Relaxed surfaces of AgRhS2 (R3m)

Miller indices refer to the conventional cell with roughly a = 3.5 Å, c = 19.6 Å. A slab's termination, or an adsorbate's site, needn't be the most stable one. Unless it was free, the lattice is the bulk crystal's, which may come from another functional.

A (10-14) slab (6 Ag, 6 Rh and 12 S atoms), relaxed in r2SCAN+rVV10 with the first 8 atoms held:
24
Lattice="3.5244 0 0 0 7.8028 0 0 0 28.6746" pbc="T T F"
S 0 0.008 12.408
Rh 1.762 1.541 12.664
S 0 3.172 12.86
Ag 0 5.76 13.662
S 1.762 1.6 15.013
Rh 0 3.133 15.268
S 1.762 4.763 15.464
Ag 1.762 7.352 16.266
S 0 5.072 6.954
Rh 1.762 6.531 7.391
S 0 0.318 7.635
Ag 0 2.763 7.58
Ag 1.762 3.884 9.643
S 1.762 6.313 9.643
Rh 0 0.015 10.003
S 1.762 1.569 10.331
S 0 3.139 17.597
Rh 1.762 4.667 17.937
Ag 0 0.836 18.349
S 0 6.183 18.335
S 1.762 4.372 20.304
Ag 1.762 1.929 20.418
Rh 0 5.962 20.586
S 1.762 7.421 21.041

A (11-20) slab (7 Ag, 7 Rh and 14 S atoms), relaxed in r2SCAN+rVV10 with the first 12 atoms held:
28
Lattice="6.1044 0 0 2.0348 6.6575 0 0 0 24.9731" pbc="T T F"
S 2.035 1.23 10.724
Ag 6.104 3.02 10.724
S 6.104 5.423 10.724
Rh 2.035 6.598 10.724
S 5.087 1.23 12.487
Ag 3.052 3.02 12.487
S 3.052 5.423 12.487
Rh 5.087 6.598 12.487
S 2.035 1.23 14.249
Ag 6.104 3.02 14.249
S 6.104 5.423 14.249
Rh 2.035 6.598 14.249
S 1.945 1.165 7.151
S 6.126 5.36 7.173
Rh 2.033 6.537 7.344
Ag 5.78 3.136 7.892
Ag 2.461 3.171 8.402
S 5.038 1.09 8.903
Rh 5.056 6.583 8.902
S 3.054 5.418 8.997
S 3.054 5.418 15.976
S 5.038 1.09 16.07
Rh 5.056 6.583 16.071
Ag 2.461 3.171 16.571
Ag 5.78 3.136 17.082
Rh 2.033 6.537 17.63
S 1.945 1.165 17.822
S 6.126 5.36 17.8

A (1 0 -1 10) slab (7 Ag, 7 Rh and 14 S atoms), relaxed in r2SCAN+rVV10 with the first 10 atoms held:
28
Lattice="3.5244 0 0 0 12.1586 0 0 0 25.7585" pbc="T T F"
S 0 4.079 10.926
Rh 1.762 2.522 11.448
S 0 1.027 11.874
Ag 1.762 9.315 12.214
S 1.762 6.633 12.597
Rh 0 5.076 13.119
S 1.762 3.581 13.545
Ag 0 11.869 13.885
S 0 9.187 14.269
Rh 1.762 7.63 14.79
S 0 11.027 7.584
Rh 1.762 9.545 8.117
Ag 1.762 3.638 8.27
S 0 8.014 8.482
Ag 0 5.642 9.029
S 1.762 1.448 9.32
Rh 0 12.084 9.739
S 1.762 10.593 10.129
Ag 0 7.588 10.912
S 0 6.121 15.222
Ag 1.762 2.049 15.436
S 1.762 11.757 16.043
Rh 0 10.203 16.449
Ag 0 4.153 16.592
S 1.762 8.687 16.901
S 0 2.149 17.85
Rh 1.762 0.587 18.075
S 0 11.254 18.583

A (10-17) slab (7 Ag, 7 Rh and 14 S atoms), relaxed in r2SCAN+rVV10 with the first 10 atoms held:
28
Lattice="3.5244 0 0 -1.7622 9.7489 0 0 0 29.0721" pbc="T T F"
Rh 0 3.019 11.615
S 1.762 1.474 11.779
S 0 6.872 13.453
Ag 0 9.581 13.535
Rh 1.762 5.249 13.7
S 0 3.704 13.863
S 1.762 9.102 15.537
Ag 0 2.062 15.619
Rh 0 7.479 15.784
S 1.762 5.933 15.947
S 1.762 0.09 7.22
S 0 6.738 7.486
Rh 1.762 8.31 7.55
Ag 0 4.529 8.356
S 0 2.356 9.336
Rh 1.762 0.75 9.524
S 1.762 8.974 9.714
Ag 1.762 6.399 9.786
S 1.762 4.608 11.434
Ag 1.762 4.04 17.446
S 1.762 1.57 17.794
Rh 0 0.017 17.906
S 0 8.153 18.04
Ag 0 5.868 19.028
Rh 1.762 2.149 20.003
S 0 3.689 20.043
Ag 1.762 7.767 20.199
S 0 0.569 20.266
